Relaxed structures: In0.25Ga0.75As0.125Sb0.875/AlSb on GaSb(001)

Each layer is strained to the substrate's lattice, and an alloy is one quasirandom cell.

A superlattice of the two layers (Al24As3Ga18In6Sb45), relaxed in r2SCAN:
96
Lattice="8.6394 0 0 0 8.6394 0 0 0 37.2692" pbc="T T T"
In 0.005 4.327 0.772
Ga 4.32 4.296 0.797
In 8.626 8.631 0.8
Ga 4.329 0.028 0.872
Sb 2.243 4.301 2.409
Sb 6.402 4.311 2.402
Sb 2.215 0.02 2.458
Sb 6.422 0.011 2.498
Ga 2.202 6.46 3.915
Ga 2.111 2.183 3.995
Ga 6.546 2.21 3.996
Ga 6.435 6.434 3.959
As 0.006 2.269 5.373
Sb 0.018 6.371 5.398
Sb 4.33 2.173 5.475
Sb 4.297 6.448 5.519
In 8.614 0.103 6.894
Ga 4.333 0.012 6.964
Ga 0.064 4.209 6.959
Ga 4.232 4.282 7.046
As 2.152 4.205 8.401
Sb 2.243 0.093 8.5
Sb 6.463 4.299 8.496
Sb 6.384 0.005 8.585
Ga 2.219 2.277 9.968
In 2.201 6.349 9.965
Ga 6.422 2.183 10.073
Ga 6.411 6.447 10.064
Sb 0.027 2.19 11.435
Sb 8.561 6.46 11.527
Sb 4.297 2.211 11.654
Sb 4.37 6.447 11.76
In 0.016 0.032 13.172
Ga 4.314 0.053 13.226
In 8.619 4.296 13.226
Ga 4.335 4.283 13.301
Sb 2.228 0.03 14.85
Sb 6.421 0.049 14.834
Sb 2.216 4.306 14.872
Sb 6.419 4.286 14.906
Ga 2.19 6.494 16.342
Ga 6.452 6.504 16.33
Ga 2.094 2.164 16.431
Ga 6.549 2.149 16.454
Sb 8.639 6.492 17.829
As 0.006 2.154 17.851
Sb 4.316 2.157 17.915
Sb 4.324 6.491 17.9
Al 0.004 0.107 19.293
Al 0.002 4.216 19.279
Al 4.319 0.005 19.443
Al 4.323 4.321 19.43
Sb 2.121 0.019 20.921
Sb 6.522 0.021 20.916
Sb 2.122 4.306 20.908
Sb 6.523 4.303 20.909
Al 2.128 6.479 22.45
Al 6.516 6.48 22.446
Al 2.153 2.165 22.485
Al 6.492 2.164 22.484
Sb 0.003 2.162 24.042
Sb 4.323 2.161 24.024
Sb 0.002 6.48 24.037
Sb 4.323 6.479 23.976
Al 0.003 0 25.584
Al 0.002 4.322 25.584
Al 4.323 4.331 25.563
Al 4.323 8.628 25.562
Sb 2.165 4.323 27.125
Sb 6.481 4.323 27.127
Sb 2.165 8.636 27.126
Sb 6.481 8.636 27.128
Al 2.157 2.161 28.677
Al 6.488 2.161 28.679
Al 2.155 6.478 28.682
Al 6.49 6.478 28.683
Sb 4.322 2.162 30.213
Sb 4.322 6.477 30.215
Sb 0.004 2.162 30.253
Sb 0.004 6.476 30.252
Al 4.322 0 31.753
Al 0.005 4.322 31.823
Al 4.321 4.319 31.761
Al 0.004 8.636 31.81
Sb 6.448 4.323 33.345
Sb 2.195 8.636 33.333
Sb 6.451 8.635 33.332
Sb 2.197 4.322 33.352
Al 2.208 2.15 34.893
Al 6.436 2.153 34.885
Al 2.224 6.489 34.904
Al 6.421 6.485 34.901
Sb 8.638 2.151 36.33
Sb 0.002 6.488 36.319
Sb 4.326 2.143 36.523
Sb 4.324 6.499 36.57
